Relaxed structures from a DFT study of interstitial As in SiC (P63mc)

They can include metastable forms and reference structures, such as a clean host or a free molecule. Learned potentials proposed many of the starting structures, and made any amorphous part.

A periodic cell (AsC92Si92, charge +4, atomic moments summing to 0.3 μB), relaxed in r2SCAN:
185
Lattice="1.5389 7.9964 10.0772 10.7724 7.9964 0 -9.2335 10.6619 0" pbc="T T T"
As 0.018 0.012 0.001
Si -1.531 2.726 0.006
Si 1.545 2.702 0.009
Si -3.079 5.34 0.003
Si -0.003 5.345 0.003
Si -4.603 7.989 0.005
Si -1.538 7.993 0.006
Si 1.531 7.998 0.003
Si -6.122 10.645 0.01
Si -3.073 10.648 0.005
Si 0.002 10.65 0.005
Si 3.076 10.661 0.001
Si 4.621 13.326 0.002
Si 3.13 15.967 0.006
Si -1.546 16.874 1.311
C 7.697 7.979 1.845
C -3.063 16.001 1.849
C -0.014 16.004 1.846
C 1.554 2.676 1.89
C 0.002 5.331 1.892
C 3.082 5.341 1.885
C -4.617 7.991 1.891
C -1.542 7.99 1.894
C 1.53 7.996 1.891
C 4.585 8.016 1.886
C -3.077 10.649 1.89
C -6.143 10.662 1.889
C -0.002 10.65 1.891
C 3.069 10.667 1.887
C 6.147 10.658 1.885
C 9.244 10.659 1.888
C -4.604 13.323 1.884
C -1.539 13.287 1.888
C 1.528 13.323 1.885
C 4.613 13.325 1.889
C 7.694 13.323 1.892
C 3.077 16 1.886
C 1.575 18.68 1.931
Si -1.539 4.457 2.527
Si 1.537 4.453 2.529
Si -3.077 7.104 2.524
Si -0.006 7.108 2.524
Si 3.047 7.113 2.528
Si -4.606 9.762 2.526
Si -1.538 9.761 2.525
Si 1.535 9.77 2.521
Si 4.596 9.8 2.529
Si 7.692 9.834 2.518
Si 10.795 9.826 2.545
Si -6.149 12.436 2.528
Si -3.087 12.404 2.532
Si 0.011 12.406 2.531
Si 3.08 12.436 2.525
Si 6.155 12.448 2.526
Si -4.663 15.075 2.52
Si 1.588 15.071 2.523
Si 4.629 15.095 2.527
Si 3.134 17.759 2.549
Si 6.024 7.179 2.638
Si -1.54 14.95 2.638
Si 0.101 17.825 2.651
C 1.541 4.444 4.422
C -0.001 7.106 4.423
C 3.077 7.108 4.417
C -4.615 9.772 4.415
C -1.539 9.769 4.423
C 1.538 9.774 4.415
C 4.612 9.774 4.416
C 7.694 9.763 4.397
C -6.15 12.439 4.414
C -3.075 12.434 4.418
C -0.001 12.436 4.417
C 3.075 12.44 4.413
C 6.157 12.438 4.42
C 9.233 12.436 4.421
C -4.607 15.105 4.398
C 1.533 15.107 4.401
C 4.613 15.102 4.414
C 7.693 15.101 4.421
C 3.083 17.77 4.424
C 1.546 20.434 4.421
C -1.537 15.093 4.454
C -3.085 17.773 4.454
C 0.011 17.773 4.461
Si -0.002 5.331 5.033
Si -1.543 7.993 5.032
Si 1.536 8.001 5.027
Si -3.078 10.656 5.039
Si 0 10.659 5.035
Si 3.071 10.667 5.037
Si 6.148 10.663 5.034
Si 9.236 10.66 5.032
Si -4.612 13.319 5.042
Si 1.538 13.32 5.041
Si 4.612 13.326 5.036
Si 7.694 13.329 5.036
Si -6.153 15.993 5.032
Si 3.083 15.99 5.045
Si 6.151 15.993 5.03
Si 4.629 18.659 5.046
Si 3.091 21.325 5.042
Si 4.591 8.012 5.064
Si -1.538 13.294 5.071
Si -3.088 15.983 5.063
Si 0.014 15.979 5.068
Si -1.54 18.671 5.065
Si 1.569 18.67 5.075
C 1.546 8 6.928
C -3.079 10.667 6.925
C 0.001 10.671 6.924
C 3.079 10.667 6.927
C 6.155 10.655 6.919
C -4.614 13.33 6.925
C -1.538 13.325 6.941
C 1.538 13.332 6.925
C 4.612 13.326 6.922
C 10.772 13.323 6.95
C -6.144 15.988 6.919
C -3.077 15.99 6.933
C 0.002 15.99 6.935
C 3.074 15.992 6.927
C 6.147 15.995 6.918
C -4.616 18.658 6.938
C -1.538 18.655 6.934
C 1.544 18.657 6.942
C 4.618 18.659 6.929
C -0.001 21.311 6.916
C 3.084 21.319 6.925
C 7.694 13.325 6.95
C 9.231 15.992 6.951
Si 0.01 8.903 7.504
Si 3.087 8.897 7.531
Si 7.694 11.527 7.53
Si 4.619 11.553 7.548
Si 6.134 14.226 7.529
Si 9.231 14.215 7.517
Si -7.673 16.881 7.503
Si 7.67 16.896 7.528
Si 1.541 22.184 7.528
Si -1.542 11.551 7.559
Si 1.542 11.56 7.553
Si -3.078 14.211 7.566
Si 0.002 14.213 7.568
Si 3.074 14.218 7.556
Si -4.611 16.879 7.56
Si -1.536 16.876 7.567
Si 1.542 16.878 7.569
Si 4.609 16.884 7.555
Si -3.075 19.545 7.56
Si 0.003 19.538 7.564
Si 3.085 19.542 7.564
Si 6.153 19.55 7.556
Si 4.622 22.206 7.552
C 3.115 8.907 9.447
C 4.623 11.552 9.448
C 6.118 14.234 9.43
C 7.653 16.909 9.428
C 10.78 16.928 9.42
C -1.541 22.168 9.43
C 1.541 22.163 9.428
C 4.615 22.209 9.45
C 3.12 24.861 9.419
C -1.542 11.551 9.454
C 1.547 11.562 9.451
C -3.079 14.214 9.456
C -0.002 14.215 9.458
C 3.07 14.22 9.451
C 9.237 14.22 9.542
C -4.606 16.879 9.454
C -1.536 16.876 9.455
C 1.536 16.878 9.457
C 4.609 16.883 9.453
C -3.074 19.538 9.451
C 0 19.538 9.456
C 3.078 19.536 9.455
C 6.147 19.554 9.451
Si 7.533 13.233 9.969
Si 9.208 16.169 9.979
Si 1.677 23.879 9.981
Si 4.587 13.328 10.073
Si 6.129 16.005 10.07
Si 7.68 18.69 10.075
Si -3.093 21.299 10.076
Si -0.002 21.294 10.074
Si 3.097 21.295 10.076

A periodic cell (AsC48Si48, charge +5), relaxed in HSE06:
97
Lattice="0 0 10.0772 9.2335 5.3309 0 0 10.6619 0" pbc="T T T"
Si 6.18 14.229 1.254
C 0.071 0.043 1.899
C 1.584 2.7 1.867
C 4.694 2.713 1.856
C 6.189 5.288 1.851
C 0.007 5.358 1.865
C 3.07 5.371 1.866
C 1.555 8.033 1.867
C 4.641 7.994 1.865
C 7.729 7.995 1.865
C 6.187 10.642 1.866
C 3.13 10.689 1.869
C 7.678 13.381 1.851
Si 0.047 1.84 2.533
Si 3.075 1.78 2.526
Si 1.54 4.473 2.521
Si 0.066 7.104 2.526
Si 3.092 7.143 2.52
Si 6.181 7.169 2.525
Si 1.616 9.79 2.534
Si 4.645 9.764 2.52
Si 7.73 9.771 2.519
Si 4.492 4.544 2.639
Si 7.852 4.537 2.645
Si 6.179 12.287 2.637
C 0.036 1.798 4.404
C 3.12 1.802 4.395
C 1.565 4.466 4.399
C 0.019 7.136 4.395
C 3.103 7.128 4.398
C 6.186 7.116 4.394
C 1.574 9.798 4.405
C 4.65 9.788 4.398
C 7.723 9.79 4.397
C 4.639 4.466 4.453
C 7.734 4.469 4.455
C 6.185 12.451 4.45
Si 0.065 0.039 5.048
Si 1.571 2.696 5.022
Si 0.026 5.346 5.022
Si 3.075 5.37 5.048
Si 1.574 8.019 5.023
Si 4.639 8.015 5.022
Si 7.731 8.02 5.02
Si 6.187 10.646 5.048
Si 3.12 10.677 5.024
Si 4.635 2.678 5.053
Si 6.183 5.368 5.051
Si 7.737 13.338 5.05
C 0.042 0.027 6.927
C 1.57 2.686 6.904
C 4.646 2.685 6.944
C 0.032 5.351 6.903
C 3.099 5.358 6.918
C 6.184 5.352 6.941
C 1.574 8.014 6.904
C 4.648 8.019 6.903
C 7.726 8.022 6.901
C 3.111 10.682 6.905
C 6.189 10.671 6.918
C 7.725 13.347 6.941
Si 1.588 0.919 7.512
Si 0.033 3.578 7.525
Si 3.087 3.587 7.514
Si 6.185 3.574 7.494
Si 1.561 6.243 7.535
Si 4.625 6.258 7.514
Si 7.74 6.262 7.489
Si 0.057 8.907 7.491
Si 3.112 8.904 7.525
Si 6.186 8.896 7.533
Si 4.65 11.545 7.514
Si 7.731 11.543 7.514
C 1.602 0.924 9.43
C 0.032 3.574 9.427
C 3.075 3.589 9.418
C 1.565 6.24 9.434
C 4.614 6.268 9.416
C 7.734 6.281 9.407
C 0.073 8.897 9.409
C 3.11 8.907 9.428
C 6.185 8.902 9.433
C 4.647 11.534 9.417
C 7.734 11.532 9.417
C 6.19 3.578 9.504
Si 4.501 2.601 9.926
Si 6.163 5.509 9.932
Si 7.851 13.253 9.932
As 0.044 0.034 10.057
Si 1.548 2.708 10.063
Si 0.048 5.333 10.057
Si 3.091 5.361 10.054
Si 1.617 7.994 10.062
Si 4.642 8.042 10.057
Si 7.729 8.069 10.062
Si 3.121 10.652 10.065
Si 6.189 10.664 10.053

A periodic cell (AsC48Si48, charge +4, net moment 1 μB), relaxed in HSE06:
97
Lattice="0 0 10.0772 9.2335 5.3309 0 0 10.6619 0" pbc="T T T"
Si 6.176 3.572 1.259
C 4.69 2.708 1.849
C 6.194 5.308 1.85
C 7.689 13.376 1.849
C 0.073 0.045 1.901
C 1.59 2.703 1.869
C 0.014 5.349 1.866
C 3.066 5.383 1.868
C 1.556 8.035 1.868
C 4.638 8.003 1.866
C 7.734 7.995 1.868
C 6.193 10.63 1.867
C 3.133 10.692 1.868
Si 0.048 1.843 2.53
Si 3.085 1.783 2.512
Si 1.542 4.473 2.52
Si 0.063 7.101 2.509
Si 3.087 7.153 2.518
Si 6.179 7.168 2.509
Si 1.618 9.786 2.528
Si 4.641 9.767 2.52
Si 7.737 9.765 2.517
Si 4.496 4.545 2.622
Si 7.84 4.533 2.64
Si 6.178 12.287 2.624
C 0.034 1.796 4.403
C 3.117 1.803 4.39
C 1.563 4.466 4.399
C 4.635 4.467 4.442
C 0.017 7.133 4.388
C 3.099 7.131 4.398
C 6.183 7.115 4.388
C 1.57 9.798 4.402
C 4.646 9.787 4.399
C 7.723 9.784 4.397
C 6.183 12.447 4.444
C 7.729 4.466 4.454
Si 0.059 0.037 5.046
Si 1.57 2.695 5.019
Si 4.637 2.68 5.045
Si 0.024 5.345 5.019
Si 3.076 5.37 5.042
Si 6.179 5.364 5.047
Si 1.569 8.019 5.019
Si 4.639 8.014 5.019
Si 7.727 8.015 5.02
Si 6.186 10.644 5.042
Si 3.116 10.679 5.018
Si 7.733 13.335 5.046
C 0.04 0.025 6.928
C 1.571 2.688 6.902
C 4.647 2.685 6.94
C 0.033 5.351 6.902
C 3.099 5.357 6.914
C 6.183 5.352 6.942
C 1.573 8.013 6.903
C 4.648 8.019 6.902
C 7.724 8.022 6.903
C 3.111 10.682 6.902
C 6.186 10.671 6.914
C 7.724 13.344 6.941
Si 1.588 0.919 7.512
Si 0.033 3.577 7.528
Si 3.09 3.588 7.518
Si 6.186 3.573 7.508
Si 1.562 6.242 7.538
Si 4.625 6.258 7.518
Si 7.737 6.261 7.496
Si 0.054 8.904 7.497
Si 3.112 8.905 7.528
Si 6.184 8.897 7.537
Si 4.649 11.547 7.519
Si 7.729 11.541 7.518
C 1.601 0.928 9.428
C 0.036 3.573 9.428
C 3.078 3.595 9.418
C 1.568 6.243 9.437
C 4.611 6.272 9.415
C 7.738 6.282 9.411
C 0.073 8.894 9.411
C 3.111 8.909 9.428
C 6.188 8.902 9.436
C 4.649 11.534 9.419
C 7.735 11.522 9.415
C 6.2 3.58 9.512
Si 4.498 2.6 9.949
Si 6.16 5.527 9.963
Si 7.865 13.237 9.962
As 0.047 0.028 10.06
Si 1.554 2.709 10.066
Si 0.049 5.334 10.06
Si 3.095 5.363 10.057
Si 1.613 7.999 10.067
Si 4.642 8.041 10.06
Si 7.73 8.065 10.067
Si 3.119 10.657 10.066
Si 6.19 10.664 10.056

A periodic cell (AsC48Si48, charge +3), relaxed in HSE06:
97
Lattice="0 0 10.0772 9.2335 5.3309 0 0 10.6619 0" pbc="T T T"
Si 4.627 2.704 0.006
Si 6.17 5.369 0.004
Si 1.547 8.018 0.014
Si 4.62 8.04 -0.001
Si 3.086 10.678 0.012
Si 7.681 13.364 0.022
C 1.569 2.684 1.775
C 3.114 5.389 1.832
C 7.647 8.073 1.82
C 9.201 10.719 1.827
C 0.002 0.056 1.912
C 4.615 2.712 1.894
C 6.168 5.372 1.895
C 1.539 8.026 1.901
C 4.618 8.038 1.885
C 3.076 10.688 1.898
C 6.134 10.717 1.88
C 7.691 13.374 1.903
Si 1.544 4.49 2.171
Si 9.213 7.212 2.227
Si 3.094 1.799 2.484
Si 4.629 4.486 2.506
Si 7.697 4.483 2.525
Si 3.086 7.146 2.503
Si 6.148 7.149 2.49
Si 1.546 9.796 2.52
Si 4.615 9.807 2.513
Si 7.662 9.848 2.482
Si 6.15 12.487 2.515
Si 9.225 12.481 2.509
C 9.095 7.674 4.119
As 1.472 4.407 4.387
C 4.691 4.484 4.41
C 7.708 4.46 4.424
C 3.119 7.133 4.407
C 6.181 7.146 4.394
C 1.594 9.707 4.416
C 4.617 9.782 4.405
C 7.569 9.916 4.399
C 3.189 12.381 4.395
C 6.152 12.494 4.408
C 9.211 12.51 4.416
C 0.365 1.374 4.779
Si 4.67 2.718 5.048
Si 4.631 8.04 5.04
Si 3.112 10.61 5.048
Si 6.063 10.754 5.049
Si 6.217 5.377 5.053
Si 3.324 5.461 5.149
Si 1.57 7.955 5.056
Si 7.5 8.222 5.084
Si 7.664 13.362 5.051
Si 0.046 10.32 5.195
Si 8.961 10.852 5.161
Si 1.827 2.428 5.31
C 4.627 2.701 6.927
C 6.169 5.367 6.928
C 1.543 8.012 6.937
C 4.625 8.028 6.919
C 7.702 8.035 6.912
C 3.079 10.678 6.928
C 6.134 10.707 6.927
C 7.689 13.354 6.936
C 3.113 5.376 6.979
C 0.004 10.627 7.013
C 9.197 10.716 6.984
C 1.567 2.658 7.069
Si 3.135 3.6 7.601
Si 6.164 3.592 7.574
Si 7.698 6.239 7.562
Si 1.545 6.255 7.573
Si 4.659 6.274 7.59
Si 3.084 8.901 7.571
Si 6.137 8.939 7.562
Si 9.223 8.93 7.564
Si 1.552 11.506 7.628
Si 4.606 11.586 7.574
Si 7.649 11.6 7.601
Si 9.23 14.186 7.626
C 0 3.591 9.435
C 7.706 6.261 9.449
C 6.142 8.941 9.435
C 3.103 3.601 9.456
C 6.16 3.597 9.461
C 1.543 6.248 9.451
C 4.652 6.273 9.456
C 0 8.894 9.497
C 3.079 8.909 9.458
C 1.545 11.543 9.474
C 4.601 11.594 9.459
C 7.662 11.601 9.462
Si 1.561 2.678 9.981
Si 3.114 5.39 10.033
Si 7.67 8.051 10.017
Si 9.204 10.716 10.025
Si 9.23 5.347 10.075
Si 6.134 10.71 10.075

A periodic cell (AsC48Si48, charge +2, net moment 1 μB), relaxed in HSE06:
97
Lattice="0 0 10.0772 9.2335 5.3309 0 0 10.6619 0" pbc="T T T"
Si 6.173 5.366 0.016
Si 1.549 8.015 0.023
Si 4.622 8.038 0.022
Si 3.087 10.679 0.009
Si 6.143 10.709 0.026
Si 7.689 13.358 0.027
C 1.648 2.706 1.673
C 3.136 5.394 1.821
C 7.687 8.045 1.824
C 9.213 10.707 1.836
C 0.023 0.036 1.873
C 4.637 2.706 1.892
C 6.179 5.369 1.904
C 1.55 8.025 1.913
C 4.637 8.034 1.903
C 3.089 10.683 1.895
C 6.164 10.702 1.909
C 7.705 13.371 1.908
Si 0.084 1.876 2.143
Si 1.57 4.482 2.156
Si 3.103 1.8 2.471
Si 4.641 4.481 2.509
Si 7.716 4.489 2.528
Si 0.001 7.142 2.516
Si 3.1 7.149 2.511
Si 6.179 7.144 2.515
Si 1.548 9.808 2.526
Si 4.629 9.806 2.525
Si 7.697 9.796 2.517
Si 6.169 12.477 2.525
C 0.196 2.3 3.871
As 1.532 4.459 4.373
C 4.686 4.474 4.412
C 7.698 4.458 4.426
C 6.151 7.137 4.422
C 3.107 7.172 4.413
C 1.542 9.783 4.43
C 4.616 9.791 4.414
C 7.614 9.798 4.44
C 3.138 12.385 4.391
C 6.154 12.467 4.416
C 9.2 12.501 4.421
C 9.007 6.949 4.902
Si 4.647 2.696 5.039
Si 4.629 8.053 5.048
Si 3.1 10.627 5.047
Si 6.204 5.365 5.051
Si 3.331 5.494 5.138
Si 1.542 8.001 5.055
Si 6.096 10.709 5.054
Si 7.665 13.365 5.052
Si 1.696 2.436 5.209
Si 7.533 8.087 5.205
Si 8.981 10.819 5.154
Si 9.23 15.809 5.189
C 4.622 2.692 6.914
C 6.166 5.362 6.933
C 1.535 8.014 6.936
C 4.613 8.034 6.933
C 3.078 10.676 6.929
C 6.132 10.702 6.938
C 7.683 13.35 6.939
C 1.527 2.648 7.01
C 3.113 5.384 6.969
C 7.634 8.052 7.038
C 9.196 10.71 6.985
C 9.226 15.946 7.028
Si 3.12 3.596 7.546
Si 6.158 3.588 7.572
Si 7.691 6.235 7.596
Si 1.542 6.255 7.568
Si 4.657 6.275 7.592
Si 3.074 8.901 7.575
Si 9.199 8.924 7.573
Si 6.107 8.95 7.614
Si 1.539 11.504 7.602
Si 4.604 11.585 7.573
Si 7.648 11.595 7.602
Si 9.226 14.187 7.621
C 0.009 3.59 9.437
C 3.126 3.609 9.399
C 1.553 11.546 9.449
C 6.167 3.593 9.463
C 1.548 6.247 9.452
C 7.708 6.248 9.469
C 4.662 6.277 9.457
C 0.005 8.879 9.491
C 3.081 8.906 9.466
C 6.132 8.947 9.477
C 4.611 11.589 9.464
C 7.668 11.595 9.468
Si 1.596 2.692 9.926
Si 3.125 5.387 10.019
Si 7.673 8.045 10.027
Si 9.21 10.709 10.034
Si 4.631 2.704 10.074
Si 0.009 10.663 10.057

A periodic cell (AsC48Si48, charge +1), relaxed in HSE06:
97
Lattice="0 0 10.0772 9.2335 5.3309 0 0 10.6619 0" pbc="T T T"
Si 0.006 0.026 0.006
Si 4.629 2.708 0
Si 6.173 5.37 0.017
Si 1.543 8.022 0.023
Si 4.618 8.042 0.02
Si 3.082 10.685 0.012
Si 6.139 10.71 0.027
Si 7.69 13.367 0.029
C 1.661 2.723 1.643
C 3.137 5.401 1.818
C 7.674 8.048 1.824
C 9.207 10.712 1.828
C 0.023 0.084 1.902
C 4.637 2.705 1.894
C 6.174 5.371 1.903
C 1.543 8.036 1.912
C 4.628 8.035 1.901
C 3.085 10.69 1.896
C 6.162 10.706 1.91
C 7.705 13.382 1.909
Si 1.571 4.491 2.144
Si 0.088 1.949 2.228
Si 3.094 1.808 2.488
Si 4.64 4.479 2.51
Si 7.719 4.506 2.537
Si 6.173 7.146 2.517
Si 3.09 7.151 2.511
Si 1.54 9.826 2.536
Si 4.623 9.806 2.523
Si 7.696 9.79 2.523
Si 6.17 12.481 2.53
Si 9.231 12.476 2.516
C 0.452 2.411 3.883
As 1.459 4.355 4.354
C 4.679 4.455 4.414
C 7.703 4.465 4.431
C 3.076 7.134 4.415
C 6.125 7.125 4.418
C 1.541 9.786 4.435
C 4.615 9.759 4.411
C 7.606 9.775 4.442
C 3.203 12.356 4.408
C 6.172 12.459 4.42
C 9.197 12.499 4.419
C 9.046 7.016 4.889
Si 6.199 5.359 5.048
Si 4.615 8.021 5.046
Si 3.116 10.609 5.048
Si 4.663 13.338 5.049
Si 3.295 5.438 5.125
Si 1.529 8.005 5.055
Si 6.098 10.689 5.051
Si 8.97 10.813 5.142
Si 7.672 13.374 5.053
Si 1.668 2.243 5.21
Si 7.557 8.026 5.185
Si 9.231 15.901 5.169
C 4.631 2.692 6.922
C 6.161 5.362 6.933
C 1.528 8.016 6.939
C 4.606 8.029 6.932
C 3.075 10.673 6.933
C 6.126 10.699 6.937
C 7.684 13.351 6.942
C 1.552 2.663 7.002
C 3.103 5.379 6.958
C 7.627 8.048 7.033
C 9.19 10.709 6.976
C 9.216 15.953 7.025
Si 3.119 3.591 7.541
Si 6.16 3.589 7.574
Si 7.689 6.239 7.596
Si 1.535 6.253 7.561
Si 4.65 6.271 7.583
Si 3.069 8.9 7.576
Si 6.109 8.945 7.608
Si 9.202 8.913 7.556
Si 1.531 11.512 7.601
Si 4.602 11.584 7.574
Si 7.646 11.594 7.597
Si 9.221 14.203 7.62
C 0.004 3.593 9.426
C 3.133 3.616 9.393
C 1.544 6.251 9.449
C 1.551 11.551 9.448
C 6.167 3.597 9.465
C 4.658 6.279 9.452
C 7.703 6.254 9.472
C 0.003 8.897 9.498
C 3.076 8.91 9.467
C 6.128 8.95 9.473
C 4.608 11.593 9.466
C 7.663 11.601 9.465
Si 1.596 2.7 9.916
Si 3.124 5.389 10.017
Si 7.671 8.048 10.036
Si 9.204 10.709 10.028

A periodic cell (AsC48Si48, net moment 1 μB), relaxed in HSE06:
97
Lattice="0 0 10.0772 9.2335 5.3309 0 0 10.6619 0" pbc="T T T"
Si 4.625 2.711 0.021
Si 6.172 5.373 0.02
Si 1.542 8.018 0.028
Si 4.615 8.048 0.021
Si 3.072 10.693 0.024
Si 6.134 10.711 0.025
Si 7.687 13.358 0.027
C 1.618 2.724 1.638
C 9.215 5.329 1.798
C 3.117 5.4 1.833
C 7.651 8.056 1.805
C 9.2 10.714 1.832
C 4.608 2.702 1.914
C 6.159 5.373 1.904
C 1.536 8.04 1.918
C 4.616 8.043 1.901
C 3.063 10.703 1.911
C 6.148 10.704 1.908
C 7.687 13.364 1.906
Si 0.03 1.849 2.121
Si 1.547 4.471 2.183
Si 3.029 1.82 2.543
Si 4.624 4.48 2.523
Si 7.702 4.487 2.517
Si 3.082 7.157 2.52
Si 6.162 7.152 2.517
Si 1.509 9.843 2.54
Si 4.605 9.817 2.53
Si 7.687 9.795 2.513
Si 6.147 12.479 2.535
Si 9.224 12.477 2.519
C 0.527 1.887 3.745
As 1.542 4.411 4.405
C 4.688 4.48 4.425
C 7.706 4.465 4.415
C 6.139 7.146 4.416
C 3.104 7.189 4.419
C 1.523 9.806 4.445
C 4.616 9.797 4.416
C 7.631 9.782 4.428
C 6.175 12.467 4.424
C 9.205 12.506 4.42
C 3.186 12.411 4.46
Si 6.21 5.374 5.041
C 9.081 7.023 4.975
Si 4.63 8.058 5.043
Si 6.114 10.698 5.045
Si 7.676 13.379 5.043
Si 4.659 2.693 5.065
Si 3.312 5.495 5.135
Si 1.538 8.027 5.053
Si 3.1 10.658 5.053
Si 9.007 10.809 5.135
Si 1.57 2.346 5.181
Si 7.601 8.03 5.174
Si 9.205 15.911 5.194
C 4.649 2.702 6.939
C 6.172 5.367 6.931
C 1.543 8.014 6.936
C 4.616 8.038 6.933
C 3.085 10.676 6.939
C 6.138 10.703 6.933
C 7.69 13.351 6.935
C 1.595 2.675 7.038
C 3.125 5.392 6.974
C 7.64 8.053 7.027
C 9.203 10.711 6.975
C 9.227 15.942 7.05
Si 0 3.576 7.549
Si 3.134 3.597 7.558
Si 6.171 3.594 7.578
Si 7.698 6.244 7.586
Si 1.548 6.253 7.564
Si 4.661 6.279 7.59
Si 3.077 8.909 7.576
Si 6.121 8.947 7.599
Si 1.548 11.534 7.595
Si 4.608 11.59 7.575
Si 7.657 11.593 7.592
Si 9.232 14.188 7.61
C 0 3.598 9.423
C 3.143 3.624 9.412
C 1.547 11.548 9.448
C 6.168 3.598 9.473
C 1.547 6.248 9.454
C 4.658 6.284 9.461
C 7.696 6.255 9.46
C 0.001 8.862 9.473
C 3.072 8.914 9.472
C 6.121 8.954 9.463
C 4.604 11.597 9.472
C 7.662 11.595 9.463
Si 1.595 2.705 9.913
Si 3.123 5.389 10.035
Si 7.665 8.056 10.018
Si 9.206 10.706 10.032
Si 9.231 15.98 10.026

A periodic cell (AsC48Si48, charge -1), relaxed in HSE06:
97
Lattice="0 0 10.0772 9.2335 5.3309 0 0 10.6619 0" pbc="T T T"
Si 4.626 2.712 0.011
Si 6.19 5.376 0.002
Si 1.549 8.008 0.023
Si 4.628 8.047 0.008
Si 3.076 10.687 0.01
Si 6.138 10.704 0.013
Si 7.687 13.35 0.028
C 1.586 2.682 1.705
C 3.117 5.387 1.839
C 7.642 8.07 1.76
C 9.212 10.701 1.841
C 0.007 0.017 1.861
C 4.612 2.705 1.902
C 6.177 5.366 1.891
C 1.546 8.013 1.907
C 4.626 8.037 1.89
C 3.075 10.685 1.896
C 6.149 10.706 1.894
C 7.688 13.354 1.905
Si 1.549 4.45 2.237
Si 9.219 7.197 2.266
Si 3.05 1.808 2.504
Si 4.634 4.486 2.519
Si 7.713 4.475 2.529
Si 3.1 7.146 2.521
Si 6.186 7.155 2.503
Si 1.532 9.797 2.528
Si 4.618 9.812 2.526
Si 7.687 9.794 2.528
Si 6.143 12.474 2.534
Si 9.228 12.462 2.521
C 9.21 7.671 3.922
C 4.694 4.495 4.417
C 3.161 7.201 4.413
C 6.209 7.155 4.398
C 1.564 9.716 4.414
C 4.611 9.816 4.413
C 7.577 9.876 4.433
C 3.059 12.413 4.409
C 6.108 12.492 4.421
C 9.205 12.506 4.419
C 7.695 15.073 4.41
As 1.575 4.442 4.458
Si 4.582 2.712 5.038
Si 6.241 5.386 5.031
Si 1.569 7.981 5.044
Si 7.765 8.035 5.035
Si 4.69 8.07 5.031
Si 3.068 10.649 5.036
Si 6.087 10.739 5.048
Si 7.649 13.353 5.042
Si 3.344 5.529 5.144
C 9.196 6.789 5.115
Si 8.988 10.815 5.131
Si 1.481 2.36 5.218
Si 0.013 10.414 5.186
C 4.625 2.71 6.923
C 6.19 5.374 6.918
C 1.556 8.001 6.935
C 4.638 8.043 6.92
C 3.082 10.681 6.924
C 6.128 10.723 6.933
C 7.688 13.342 6.938
C 3.145 5.399 6.987
C 7.678 8.088 6.958
C 9.206 10.725 6.979
C 1.586 2.694 7.057
C 0.016 10.554 7.062
Si 7.742 6.261 7.519
Si 0.001 3.594 7.558
Si 3.12 3.607 7.572
Si 6.17 3.597 7.558
Si 1.559 6.247 7.562
Si 4.681 6.285 7.584
Si 0.006 8.835 7.631
Si 3.089 8.908 7.56
Si 6.149 8.959 7.56
Si 1.534 11.53 7.576
Si 4.601 11.597 7.564
Si 7.657 11.591 7.591
C 0.006 3.599 9.432
C 3.128 3.615 9.436
C 7.713 6.259 9.43
C 6.127 8.953 9.432
C 1.552 11.548 9.446
C 6.169 3.595 9.459
C 1.553 6.243 9.453
C 4.665 6.28 9.46
C 0.004 8.862 9.501
C 3.078 8.909 9.459
C 4.606 11.598 9.463
C 7.669 11.59 9.464
Si 1.577 2.69 9.957
Si 3.125 5.385 10.043
Si 7.668 8.056 10.002
Si 9.215 10.7 10.043
Si 0.006 0.007 10.055

A periodic cell (AsC48Si48, charge -3), relaxed in HSE06:
97
Lattice="0 0 10.0772 9.2335 5.3309 0 0 10.6619 0" pbc="T T T"
Si 6.183 5.324 0.007
Si 3.165 5.436 0.001
Si 1.545 7.985 0
Si 4.684 7.985 0.012
Si 3.112 10.542 0.003
Si 6.139 10.656 0.005
Si 9.162 10.767 0.001
Si 7.64 13.315 0.012
Si 9.212 15.87 0.002
As 1.54 1.703 0.621
C 6.175 5.302 1.897
C 3.147 5.371 1.893
C 1.546 7.958 1.891
C 4.661 7.964 1.893
C 7.724 7.98 1.889
C 3.114 10.539 1.931
C 6.148 10.634 1.895
C 9.178 10.702 1.891
C 4.602 13.313 1.889
C 7.664 13.294 1.892
C 9.21 15.866 1.933
Si 1.544 4.461 2.392
Si 4.618 4.428 2.529
Si 3.107 7.107 2.528
Si 6.184 7.078 2.519
Si 1.543 9.719 2.547
Si 4.644 9.71 2.545
Si 7.703 9.757 2.527
Si 6.137 12.41 2.517
Si 9.215 12.439 2.528
Si 7.68 15.04 2.546
Si 9.232 7.035 2.56
Si 3.09 12.368 2.563
C 1.544 2.679 2.771
C 4.61 4.424 4.425
C 1.543 4.574 4.433
C 3.093 7.138 4.413
C 6.146 7.081 4.412
C 4.657 9.736 4.427
C 1.544 9.767 4.434
C 7.71 9.755 4.423
C 6.176 12.412 4.41
C 9.229 12.468 4.414
C 7.665 15.066 4.427
C 9.132 7.026 4.485
C 3.188 12.357 4.485
Si 1.544 2.674 4.747
Si 6.149 5.31 5.044
Si 0.022 5.36 5.03
Si 3.067 5.359 5.031
Si 1.546 8 5.043
Si 4.634 7.982 5.044
Si 6.176 10.641 5.042
Si 7.689 13.312 5.044
Si 7.683 7.964 5.053
Si 3.12 10.627 5.053
Si 4.641 13.294 5.053
Si 9.204 15.96 5.053
C 1.546 2.657 6.891
C 6.164 5.321 6.933
C 3.097 5.364 6.902
C 1.546 7.998 6.929
C 4.636 7.989 6.929
C 7.681 7.987 6.925
C 3.107 10.621 6.913
C 6.161 10.653 6.931
C 9.226 10.696 6.902
C 4.643 13.317 6.924
C 7.688 13.319 6.928
C 9.218 15.952 6.913
Si 0.004 3.571 7.478
Si 3.088 3.57 7.48
Si 1.546 6.224 7.54
Si 1.547 11.518 7.49
Si 4.638 6.22 7.564
Si 7.715 6.209 7.555
Si 3.095 8.865 7.573
Si 6.171 8.88 7.576
Si 4.611 11.539 7.555
Si 7.688 11.552 7.564
Si 6.155 14.21 7.576
Si 9.231 14.196 7.573
C 3.243 3.757 9.304
C 9.085 9.088 9.301
C 1.545 11.091 9.262
C 1.547 6.246 9.43
C 4.707 6.266 9.447
C 7.617 11.598 9.447
C 6.136 3.556 9.466
C 7.737 6.204 9.453
C 3.142 8.782 9.46
C 6.191 8.887 9.467
C 4.59 11.535 9.453
C 9.184 14.112 9.46
Si 1.547 3.669 10.034
Si 4.551 2.669 10.074
Si 7.776 7.998 10.074
